Relaxed structures: P63/mmc Ta4AlC3(0001) on P63/mmc YSF(0001)

7 cells of Ta4AlC3(0001) on 4 of YSF(0001), with [1-540] along [2-1-10]; the film is strained by −2.4% and −2.4% in the plane and +2.4% along its normal. The learned potential PET-MAD placed the film on the substrate, for up to three pairs of terminations. DFT then relaxed up to 6 Å on each side of the interface, with the rest of the substrate held and the rest of the film rigid, and the same atoms of each slab alone.

The interface (7 Al, 21 C, 24 F, 24 S, 28 Ta and 24 Y atoms), relaxed in r2SCAN+rVV10:
128
Lattice="-4.0266 6.9743 0 -4.0266 -6.9743 0 0 0 50.4" pbc="T T F"
F -6.25 -1.019 6.527
F -4.237 2.468 6.527
F -2.257 -3.344 6.599
F -0.243 0.143 6.599
Y -6.278 1.291 6.902
Y -4.265 4.778 6.902
S -6.051 1.169 9.412
S -4.038 4.656 9.412
S -4 -2.343 9.471
S -1.987 1.145 9.471
Y -5.984 -3.523 10.845
Y -3.971 -0.036 10.845
Y -2.066 -3.457 10.928
Y -0.053 0.03 10.928
S -4.027 -4.65 12.33
S -6.04 -1.162 12.33
S -2.013 -1.162 12.33
S -4.027 2.325 12.33
Y -4.027 -4.65 15.065
F -2.013 -3.487 15.065
F -4.027 -2.325 15.065
Y -6.04 -1.162 15.065
Y -2.013 -1.162 15.065
F -4.027 0 15.065
F 0 0 15.065
F -6.04 1.162 15.065
F -2.013 1.162 15.065
Y -4.027 2.325 15.065
F -2.013 3.487 15.065
F -4.027 4.65 15.065
S -4.027 -4.65 17.799
S -6.04 -1.162 17.799
S -2.013 -1.162 17.799
S -4.027 2.325 17.799
Y -2.013 -3.487 19.242
Y -4.027 0 19.242
Y 0 0 19.242
Y -2.013 3.487 19.242
S -4.027 -2.325 20.684
S -6.04 1.162 20.684
S -2.013 1.162 20.684
S -4.027 4.65 20.684
F -4.027 -4.65 23.419
F -2.013 -3.487 23.419
Y -4.027 -2.325 23.419
F -6.04 -1.162 23.419
F -2.013 -1.162 23.419
F -4.027 0 23.419
F 0 0 23.419
Y -6.04 1.162 23.419
Y -2.013 1.162 23.419
F -4.027 2.325 23.419
F -2.013 3.487 23.419
Y -4.027 4.65 23.419
S -3.936 -2.382 26.136
S -1.94 1.122 26.126
S -6.093 1.215 26.186
S -4.105 4.688 26.178
Y -4.027 -0.005 27.484
Y -2.034 3.493 27.466
Y -8.036 -0.004 27.677
Y -6.006 3.475 27.735
S -5.977 -1.206 28.92
S -3.937 2.243 29.017
S -4.141 -4.529 29.168
S -2.075 -1.118 29.154
Y -2.064 1.19 30.938
Y -4.53 -2.21 31.086
F -2.266 3.296 31.51
F -3.629 -0.193 31.585
F -4.147 -6.26 31.711
F -6.136 -1.006 31.828
Ta -4.326 -6.054 33.803
Ta -3.174 -0.074 33.816
Ta -2.561 2.925 33.803
Ta -6.038 -1.083 33.876
Ta -5.47 1.942 33.917
Ta -4.925 4.878 33.903
Ta -3.718 -3.061 33.978
C -3.749 6.239 35.032
C -3.168 -4.758 35.082
C -5.476 -2.724 35.103
C -2.582 -1.705 35.102
C -4.892 0.258 35.053
C -2.014 1.263 35.062
C -4.298 3.245 35.064
Ta -4.883 -4.389 36.384
Ta -2.012 -3.397 36.406
Ta -4.314 -1.38 36.395
Ta -1.427 -0.405 36.369
Ta -6.624 0.587 36.376
Ta -3.749 1.592 36.366
Ta -3.178 4.579 36.378
C -4.31 -6.048 37.744
C -3.739 -3.059 37.743
C -6.038 -1.074 37.747
C -3.158 -0.065 37.741
C -5.459 1.916 37.74
C -2.587 2.916 37.735
C -4.889 4.916 37.745
Ta -3.16 -4.718 39.076
Ta -5.461 -2.725 39.076
Ta -2.585 -1.729 39.076
Ta -4.886 0.264 39.076
Ta -2.01 1.26 39.076
Ta -4.311 3.253 39.076
Ta -3.735 6.242 39.076
C -4.887 -4.384 40.389
C -2.01 -3.388 40.389
C -4.311 -1.395 40.389
C -1.435 -0.399 40.389
C -6.612 0.598 40.389
C -3.736 1.594 40.389
C -3.161 4.583 40.389
Ta -4.313 -6.043 41.633
Ta -3.737 -3.054 41.633
Ta -6.038 -1.061 41.633
Ta -3.162 -0.065 41.633
Ta -5.463 1.928 41.633
Ta -2.587 2.924 41.633
Ta -4.888 4.917 41.633
Al -3.156 -4.724 43.858
Al -5.457 -2.732 43.858
Al -2.581 -1.735 43.858
Al -4.882 0.257 43.858
Al -2.006 1.254 43.858
Al -4.307 3.246 43.858
Al -3.732 6.235 43.858

The strained slab of P63/mmc Ta4AlC3(0001) alone (7 Al, 21 C and 28 Ta atoms), relaxed in r2SCAN+rVV10:
56
Lattice="-4.0266 6.9743 0 -4.0266 -6.9743 0 0 0 23.04" pbc="T T F"
Ta -4.306 -6.064 6.562
Ta -3.731 -3.075 6.562
Ta -6.032 -1.082 6.562
Ta -3.156 -0.086 6.562
Ta -5.456 1.907 6.562
Ta -2.58 2.903 6.562
Ta -4.881 4.896 6.562
C -3.154 -4.73 7.743
C -5.455 -2.737 7.743
C -2.579 -1.741 7.743
C -4.88 0.252 7.743
C -2.004 1.248 7.743
C -4.305 3.241 7.743
C -3.73 6.23 7.743
Ta -4.881 -4.395 9.056
Ta -2.005 -3.398 9.056
Ta -4.306 -1.406 9.056
Ta -1.43 -0.409 9.056
Ta -6.607 0.587 9.056
Ta -3.731 1.583 9.056
Ta -3.155 4.572 9.056
C -4.304 -6.056 10.415
C -3.728 -3.067 10.415
C -6.029 -1.075 10.415
C -3.153 -0.078 10.415
C -5.454 1.914 10.415
C -2.578 2.911 10.415
C -4.879 4.903 10.415
Ta -3.154 -4.723 11.75
Ta -5.455 -2.73 11.75
Ta -2.579 -1.734 11.75
Ta -4.88 0.259 11.75
Ta -2.004 1.255 11.75
Ta -4.305 3.248 11.75
Ta -3.73 6.237 11.75
C -4.881 -4.389 13.063
C -2.005 -3.392 13.063
C -4.305 -1.4 13.063
C -1.429 -0.403 13.063
C -6.606 0.593 13.063
C -3.73 1.589 13.063
C -3.155 4.578 13.063
Ta -4.307 -6.047 14.307
Ta -3.732 -3.058 14.307
Ta -6.033 -1.066 14.307
Ta -3.156 -0.069 14.307
Ta -5.457 1.923 14.307
Ta -2.581 2.92 14.307
Ta -4.882 4.912 14.307
Al -3.151 -4.729 16.532
Al -5.451 -2.736 16.532
Al -2.575 -1.74 16.532
Al -4.876 0.253 16.532
Al -2 1.249 16.532
Al -4.301 3.242 16.532
Al -3.726 6.231 16.532

The interface (7 Al, 21 C, 24 F, 24 S, 28 Ta and 24 Y atoms), relaxed in r2SCAN+rVV10:
128
Lattice="-4.0266 6.9743 0 -4.0266 -6.9743 0 0 0 50.4" pbc="T T F"
F -6.25 -1.019 6.547
F -4.237 2.468 6.547
F -2.257 -3.344 6.619
F -0.243 0.143 6.619
Y -6.278 1.291 6.922
Y -4.265 4.778 6.922
S -6.051 1.169 9.432
S -4.038 4.656 9.432
S -4 -2.343 9.491
S -1.987 1.145 9.491
Y -5.984 -3.523 10.865
Y -2.066 -3.457 10.948
Y -3.971 -0.036 10.865
Y -0.053 0.03 10.948
S -4.027 -4.65 12.35
S -6.04 -1.162 12.35
S -2.013 -1.162 12.35
S -4.027 2.325 12.35
Y -4.027 -4.65 15.085
F -2.013 -3.487 15.085
F -4.027 -2.325 15.085
Y -6.04 -1.162 15.085
Y -2.013 -1.162 15.085
F -4.027 0 15.085
F 0 0 15.085
F -6.04 1.162 15.085
F -2.013 1.162 15.085
Y -4.027 2.325 15.085
F -2.013 3.487 15.085
F -4.027 4.65 15.085
S -4.027 -4.65 17.819
S -6.04 -1.162 17.819
S -2.013 -1.162 17.819
S -4.027 2.325 17.819
Y -2.013 -3.487 19.262
Y -4.027 0 19.262
Y 0 0 19.262
Y -2.013 3.487 19.262
S -4.027 -2.325 20.704
S -6.04 1.162 20.704
S -2.013 1.162 20.704
S -4.027 4.65 20.704
F -4.027 -4.65 23.439
F -2.013 -3.487 23.439
Y -4.027 -2.325 23.439
F -6.04 -1.162 23.439
F -2.013 -1.162 23.439
F -4.027 0 23.439
F 0 0 23.439
Y -6.04 1.162 23.439
Y -2.013 1.162 23.439
F -4.027 2.325 23.439
F -2.013 3.487 23.439
Y -4.027 4.65 23.439
S -4.003 -2.38 26.162
S -1.944 1.147 26.166
S -6.135 1.2 26.184
S -4.084 4.67 26.216
Y -4.059 0.015 27.472
Y -2.047 3.487 27.582
Y -2.027 -3.502 27.693
Y -4.019 6.95 27.709
S -4.028 2.259 29.006
S -5.939 -1.153 29.053
S -4.09 -4.68 29.192
S -2.166 -1.089 29.168
Y -4.234 -2.299 30.96
Y -2.278 1.338 30.951
F -2.031 3.487 31.018
F -4.283 1.244 32.041
F -2.748 -3.552 32.072
F -2.594 -0.753 32.06
Al -2.883 -3.835 33.825
Al -5.155 -1.754 33.809
Al -2.085 -0.79 33.83
Al -7.504 0.093 33.77
Al -4.473 1.159 33.809
Al -1.55 2.136 33.815
Al -3.903 4.385 33.86
Ta -1.649 -2.485 36.034
Ta -3.931 -0.477 36.021
Ta -6.247 1.487 35.998
Ta -3.359 2.523 36.029
Ta -4.518 -3.481 36.057
Ta -6.802 -1.479 36.108
Ta -1.052 0.498 36.093
C -3.926 -5.135 37.279
C -3.362 -2.139 37.271
C -5.647 -0.14 37.283
C -2.792 0.854 37.271
C -5.09 2.83 37.26
C -2.21 3.826 37.292
C -4.517 5.809 37.298
Ta -2.786 -3.818 38.566
Ta -5.082 -1.818 38.579
Ta -2.217 -0.825 38.579
Ta -7.388 0.181 38.585
Ta -4.515 1.17 38.563
Ta -1.642 2.172 38.581
Ta -3.943 4.155 38.583
C -4.512 -3.473 39.921
C -1.636 -2.477 39.921
C -6.813 -1.48 39.921
C -3.937 -0.484 39.921
C -1.061 0.512 39.921
C -6.238 1.509 39.921
C -3.362 2.505 39.921
Ta -3.938 -5.131 41.273
Ta -6.239 -3.139 41.273
Ta -3.363 -2.142 41.273
Ta -5.664 -0.15 41.273
Ta -2.788 0.847 41.273
Ta -5.089 2.839 41.273
Ta -4.513 5.828 41.273
C -2.791 -3.804 42.578
C -5.092 -1.811 42.578
C -2.216 -0.815 42.578
C -7.393 0.181 42.578
C -4.517 1.178 42.578
C -1.641 2.174 42.578
C -3.942 4.167 42.578
Ta -4.52 -3.472 43.819
Ta -1.644 -2.475 43.819
Ta -6.821 -1.479 43.819
Ta -3.945 -0.483 43.819
Ta -1.069 0.514 43.819
Ta -6.246 1.51 43.819
Ta -3.37 2.506 43.819

The strained slab of P63/mmc Ta4AlC3(0001) alone (7 Al, 21 C and 28 Ta atoms), relaxed in r2SCAN+rVV10:
56
Lattice="-4.0266 6.9743 0 -4.0266 -6.9743 0 0 0 23.04" pbc="T T F"
Al -2.798 -3.783 6.485
Al -5.099 -1.79 6.486
Al -2.223 -0.794 6.485
Al -7.4 0.202 6.485
Al -4.524 1.199 6.486
Al -1.648 2.195 6.485
Al -3.948 4.188 6.486
Ta -4.524 -3.46 8.762
Ta -1.648 -2.463 8.762
Ta -6.825 -1.467 8.762
Ta -3.949 -0.471 8.762
Ta -1.073 0.526 8.762
Ta -6.25 1.522 8.762
Ta -3.373 2.518 8.762
C -3.95 -5.121 9.99
C -3.375 -2.132 9.99
C -5.675 -0.139 9.99
C -2.799 0.857 9.99
C -5.1 2.85 9.99
C -2.224 3.846 9.99
C -4.525 5.839 9.99
Ta -2.798 -3.804 11.291
Ta -5.099 -1.811 11.291
Ta -2.223 -0.815 11.291
Ta -7.4 0.182 11.291
Ta -4.523 1.178 11.291
Ta -1.647 2.174 11.291
Ta -3.948 4.167 11.291
C -4.525 -3.462 12.635
C -1.649 -2.465 12.635
C -6.826 -1.469 12.635
C -3.95 -0.473 12.635
C -1.074 0.524 12.635
C -6.251 1.52 12.635
C -3.375 2.516 12.635
Ta -3.951 -5.12 13.987
Ta -3.376 -2.131 13.987
Ta -5.677 -0.138 13.987
Ta -2.801 0.858 13.987
Ta -5.102 2.851 13.987
Ta -2.225 3.847 13.987
Ta -4.526 5.84 13.987
C -2.804 -3.793 15.292
C -5.105 -1.8 15.292
C -2.229 -0.804 15.292
C -7.406 0.193 15.292
C -4.53 1.189 15.292
C -1.654 2.185 15.292
C -3.955 4.178 15.292
Ta -4.533 -3.46 16.533
Ta -1.657 -2.464 16.533
Ta -6.834 -1.468 16.533
Ta -3.958 -0.471 16.533
Ta -1.082 0.525 16.533
Ta -6.259 1.521 16.533
Ta -3.383 2.518 16.533
